Relaxed structures: β-AlIn0.5Ga0.5O3/β-Al0.75Ga1.25O3 on β-Al0.5Ga1.5O3(010)

Each layer is strained to the substrate's lattice, and an alloy is one ordered cell. In a superlattice, the layers' middles were held while the interfaces relaxed.

A superlattice of the two layers (Al24Ga25In7O84), relaxed in r2SCAN:
140
Lattice="5.761 0 0 -2.9107 11.788 0 0 0 21.2921" pbc="T T T"
Al 2.901 3.938 0.033
In -0.142 7.814 0.016
Al 1.374 1.847 1.439
Ga 1.552 9.98 1.428
O -1.42 11.78 1.397
O 4.276 0.093 1.454
O 1.569 3.785 1.463
O 4.074 3.932 1.502
Ga -0.043 4.74 1.49
Ga 2.829 6.875 1.506
O 1.317 7.96 1.59
O -1.387 7.821 1.676
O 0.222 1.941 2.943
O 0.022 5.87 2.943
Ga -1.438 10.771 2.94
Ga 4.342 1.123 2.959
O 2.721 2.066 2.968
Al 2.919 3.976 2.986
O 2.776 5.818 2.989
Al -0.098 7.767 3.019
O 0.092 9.714 2.961
O 2.712 9.905 2.956
O 1.5 0.043 4.45
O 4.273 0.055 4.45
Al 1.378 1.909 4.45
O 1.577 3.832 4.45
O 4.104 3.952 4.45
Ga -0.029 4.808 4.45
Ga 2.864 6.94 4.45
O -1.267 7.785 4.45
O 1.251 7.899 4.45
Ga 1.488 9.906 4.45
Ga 4.336 1.129 5.934
O 0.211 1.957 5.934
O 2.725 2.088 5.934
Al 2.931 4.012 5.934
O 0.024 5.882 5.934
O 2.81 5.862 5.934
Al -0.105 7.745 5.934
O 0.081 9.694 5.934
O 2.718 9.838 5.934
Ga -1.456 10.755 5.934
O 1.504 0.023 7.427
O 4.274 0.069 7.427
Al 1.376 1.874 7.429
O 1.568 3.819 7.417
O 4.108 3.955 7.385
Ga -0.03 4.819 7.424
Ga 2.863 6.929 7.422
O -1.274 7.783 7.387
O 1.258 7.906 7.406
Ga 1.493 9.938 7.43
Al 2.918 3.958 8.834
Al -0.087 7.8 8.83
Ga 4.334 1.111 8.942
O 0.232 1.872 8.928
O 2.722 2.041 8.887
O 2.791 5.83 8.909
O 0.045 5.915 8.909
O 0.095 9.733 8.894
O 2.699 9.907 8.935
Ga -1.448 10.762 8.939
O 4.185 3.883 10.193
O -1.342 7.867 10.197
O 1.528 3.736 10.298
Ga -0.003 4.773 10.343
Ga 2.849 6.98 10.339
O 1.305 7.992 10.28
O 4.285 0.117 10.484
Al 1.339 1.798 10.455
Ga 1.539 10.003 10.471
O -1.432 11.741 10.491
O 2.712 1.852 11.939
In 2.96 3.993 11.887
In -0.114 7.794 11.885
Al 4.32 1.035 11.993
O 0.159 1.814 11.967
O 0.025 5.678 11.953
O 2.81 6.096 11.959
O 0.126 9.945 11.993
O 2.729 9.986 12.026
Al -1.455 10.804 11.996
O 4.303 0.117 13.503
Al 1.293 1.729 13.519
O 1.481 3.635 13.492
O 4.262 3.763 13.488
Ga 0.011 4.722 13.515
Ga 2.833 7.063 13.516
O -1.407 8 13.49
O 1.368 8.153 13.489
Al 1.55 10.071 13.53
O -1.445 11.696 13.515
Al 4.309 0.976 15.059
O 0.159 1.726 15.059
O 2.696 1.781 15.059
In 2.916 3.918 15.059
O 0.059 5.735 15.059
O 2.791 6.053 15.059
In -0.065 7.87 15.059
O 0.154 10.007 15.059
O 2.692 10.062 15.059
Al -1.458 10.812 15.059
O 4.303 0.125 16.617
Al 1.277 1.688 16.617
O 1.452 3.617 16.617
O 4.265 3.787 16.617
Ga 0.009 4.747 16.617
Ga 2.841 7.041 16.617
O -1.415 8.001 16.617
O 1.399 8.171 16.617
Al 1.573 10.1 16.617
O -1.452 11.663 16.617
Al 4.319 1.005 18.149
O 2.728 6.039 18.143
O 0.153 1.794 18.173
O 2.705 1.815 18.181
In 2.943 3.946 18.218
O -0.021 5.672 18.202
In -0.08 7.813 18.189
O 0.149 9.975 18.174
O 2.7 10.052 18.153
Al -1.452 10.801 18.167
O 4.299 0.096 19.658
Al 1.333 1.777 19.693
Ga 2.798 6.943 19.749
O -1.466 7.929 19.725
O 1.376 8.112 19.735
Al 1.55 10.049 19.67
O -1.432 11.732 19.689
O 1.527 3.696 19.826
Ga -0.031 4.674 19.768
O 4.135 3.841 19.936
Ga 4.326 1.091 21.203
O 0.22 1.868 21.224
O 0.043 5.732 21.242
O 2.794 5.856 21.24
O 0.119 9.948 21.188
O 2.734 9.997 21.165
Al -1.456 10.824 21.198
O 2.712 2.021 21.271
